Relaxed crystal structures

TaSe2 (P63/mmc), relaxed in rev-vdW-DF2:
{"group": "P6_3/mmc", "cell": {"a": 3.448, "c": 12.694}, "sites": [["Ta", "2b", 0, 0, 0.25], ["Se", "4f", "1/3", "2/3", 0.1176]]}

TaTe2 (R3m), relaxed in rev-vdW-DF2:
{"group": "R3m", "cell": {"a": 3.673, "c": 20.613}, "sites": [["Ta", "3a", 0, 0, 0], ["Te", "3a", 0, 0, 0.2446], ["Te", "3a", 0, 0, 0.4224]]}

TaTe2 (P63/mmc), relaxed in rev-vdW-DF2:
{"group": "P6_3/mmc", "cell": {"a": 3.679, "c": 13.538}, "sites": [["Ta", "2b", 0, 0, 0.25], ["Te", "4f", "1/3", "2/3", 0.115]]}

TaTeSe (P63mc), relaxed in rev-vdW-DF2:
{"group": "P6_3mc", "cell": {"a": 3.558, "c": 13.485}, "sites": [["Ta", "2b", "1/3", "2/3", 0.25], ["Se", "2b", "1/3", "2/3", 0.6314], ["Te", "2b", "1/3", "2/3", 0.8919]]}

Ta2TeSe3 (P3m1), relaxed in rev-vdW-DF2:
{"group": "P3m1", "cell": {"a": 3.502, "c": 13.189}, "sites": [["Ta", "1b", "1/3", "2/3", 0.25], ["Ta", "1c", "2/3", "1/3", 0.7304], ["Se", "1c", "2/3", "1/3", 0.1241], ["Se", "1c", "2/3", "1/3", 0.376], ["Se", "1b", "1/3", "2/3", 0.6078], ["Te", "1b", "1/3", "2/3", 0.8774]]}

TaSeS (P63mc), relaxed in rev-vdW-DF2:
{"group": "P6_3mc", "cell": {"a": 3.382, "c": 12.629}, "sites": [["Ta", "2b", "1/3", "2/3", 0.25], ["S", "2b", "1/3", "2/3", 0.6299], ["Se", "2b", "1/3", "2/3", 0.8869]]}

Ta2TeSe2S (P3m1), relaxed in rev-vdW-DF2:
{"group": "P3m1", "cell": {"a": 3.472, "c": 13.018}, "sites": [["Ta", "1b", "1/3", "2/3", 0.25], ["Ta", "1c", "2/3", "1/3", 0.7198], ["Se", "1c", "2/3", "1/3", 0.1213], ["Se", "1c", "2/3", "1/3", 0.3781], ["S", "1b", "1/3", "2/3", 0.6095], ["Te", "1b", "1/3", "2/3", 0.8709]]}

TaTeSe (Cm), relaxed in rev-vdW-DF2:
{"group": "Cm", "cell": {"a": 13.587, "b": 3.537, "c": 6.143, "beta": 94.27}, "sites": [["Ta", "2a", 0.997, 0, 0.999], ["Ta", "2a", 0.4972, 0, 0.5202], ["Se", "2a", 0.1117, 0, 0.3612], ["Se", "2a", 0.3766, 0, 0.8256], ["Te", "2a", 0.8563, 0, 0.3174], ["Te", "2a", 0.6422, 0, 0.8666]]}

Ta2TeSe3 (P3m1), relaxed in r2SCAN+rVV10:
{"group": "P3m1", "cell": {"a": 3.511, "c": 13.324}, "sites": [["Ta", "1b", "1/3", "2/3", 0.25], ["Ta", "1c", "2/3", "1/3", 0.7311], ["Se", "1c", "2/3", "1/3", 0.1262], ["Se", "1c", "2/3", "1/3", 0.3736], ["Se", "1b", "1/3", "2/3", 0.6108], ["Te", "1b", "1/3", "2/3", 0.8753]]}

Ta2TeSe3 (R3m), relaxed in rev-vdW-DF2:
{"group": "R3m", "cell": {"a": 3.5, "c": 39.084}, "sites": [["Ta", "3a", 0, 0, 0], ["Ta", "3a", 0, 0, 0.1582], ["Se", "3a", 0, 0, 0.2907], ["Se", "3a", 0, 0, 0.3758], ["Se", "3a", 0, 0, 0.7834], ["Te", "3a", 0, 0, 0.8745]]}
